Relaxed point defects in CaAl2O4 (P21)

Each is one defect in a periodic cell, named by the atoms that it adds and removes. Nearby atoms may have rearranged, and its site needn't be the most stable one. Unless it was free, the lattice is the bulk crystal's, which may come from another functional.

One O vacancy (Al24Ca12O47), relaxed in r2SCAN:
83
Lattice="8.5827 0 -5.1216 0.3936 -8.6293 -5.0575 -7.0083 -8.6293 -15.1085" pbc="T T T"
Ca 1.399 -13.029 -21.282
Al -0.909 -15.832 -21.243
O -2.533 -15.38 -20.724
O 2.921 -14.612 -20.542
O 0.211 -10.29 -19.924
O -0.572 -13.052 -19.816
Ca 1.772 -8.691 -19.311
Al -0.85 -11.445 -19.145
Al -0.071 -14.383 -18.771
Al -5.058 -14.293 -18.777
O -3.917 -13.032 -18.372
O 4.223 -13.007 -18.414
O 1.518 -13.837 -18.275
O 3.464 -10.169 -18.174
O -0.783 -11.516 -17.383
O -1.299 -8.716 -17.065
Al -5.375 -10.077 -16.588
Al 2.569 -10.115 -16.647
Al -0.169 -10.011 -16.618
Ca -2.568 -12.966 -16.483
Al 3.553 -7.162 -16.266
Ca 1.008 -13.057 -16.181
O 2.758 -11.586 -15.664
O -5.441 -11.534 -15.608
O 3.179 -8.767 -15.639
O -4.834 -8.754 -15.549
O -0.18 -10.298 -14.856
O -1.025 -13.036 -14.752
O 5.325 -10.982 -14.708
O -0.36 -7.204 -14.697
O -2.899 -10.942 -14.55
Al 3.719 -11.492 -14.194
Al -4.523 -11.461 -14.097
Al -1.272 -11.419 -14.08
Ca 1.324 -8.694 -14.071
Ca 4.881 -8.675 -13.915
Ca -3.307 -8.674 -13.78
Al 2.72 -5.67 -13.758
O 3.227 -10.199 -13.108
O 3.166 -7.195 -12.967
O -5.075 -7.193 -12.911
O -1.158 -11.511 -12.315
O -1.361 -5.889 -12.218
O 0.834 -9.458 -11.968
O 6.287 -8.702 -12.019
O -1.899 -8.729 -11.933
Al 2.428 -10.079 -11.564
Al -0.764 -9.989 -11.505
Ca 5.223 -4.334 -11.485
Al 6.427 -7.162 -11.197
Al 3.242 -7.148 -11.201
Al -1.793 -7.186 -11.114
O -3.414 -6.779 -10.557
O 4.834 -6.679 -10.63
O 2.998 -8.762 -10.539
O 2.143 -6.039 -10.424
O -0.581 -10.302 -9.782
O 6.795 -4.418 -9.765
O -0.781 -7.188 -9.668
O 7.444 -7.189 -9.749
Ca 0.963 -8.69 -9.118
Al 6.53 -2.814 -9.089
Ca 4.57 -8.683 -8.816
Al -0.858 -5.737 -8.677
Al 2.344 -5.676 -8.713
Al 7.352 -5.745 -8.747
O 3.474 -4.4 -8.306
O 0.742 -5.169 -8.222
O 2.774 -7.203 -7.922
O 6.609 -2.88 -7.327
O -1.697 -5.862 -7.157
O 6.536 -5.876 -7.211
O 0.437 -9.47 -6.975
Al 7.023 -1.346 -6.545
Ca 4.864 -4.372 -6.429
Al 2.86 -7.15 -6.165
Ca 0.22 -4.412 -6.095
O 1.957 -2.912 -5.535
O 1.788 -6.011 -5.389
O 4.558 -2.378 -4.617
Al 2.954 -2.861 -4.08
O 0.359 -5.14 -3.182
O 2.495 -1.569 -2.984
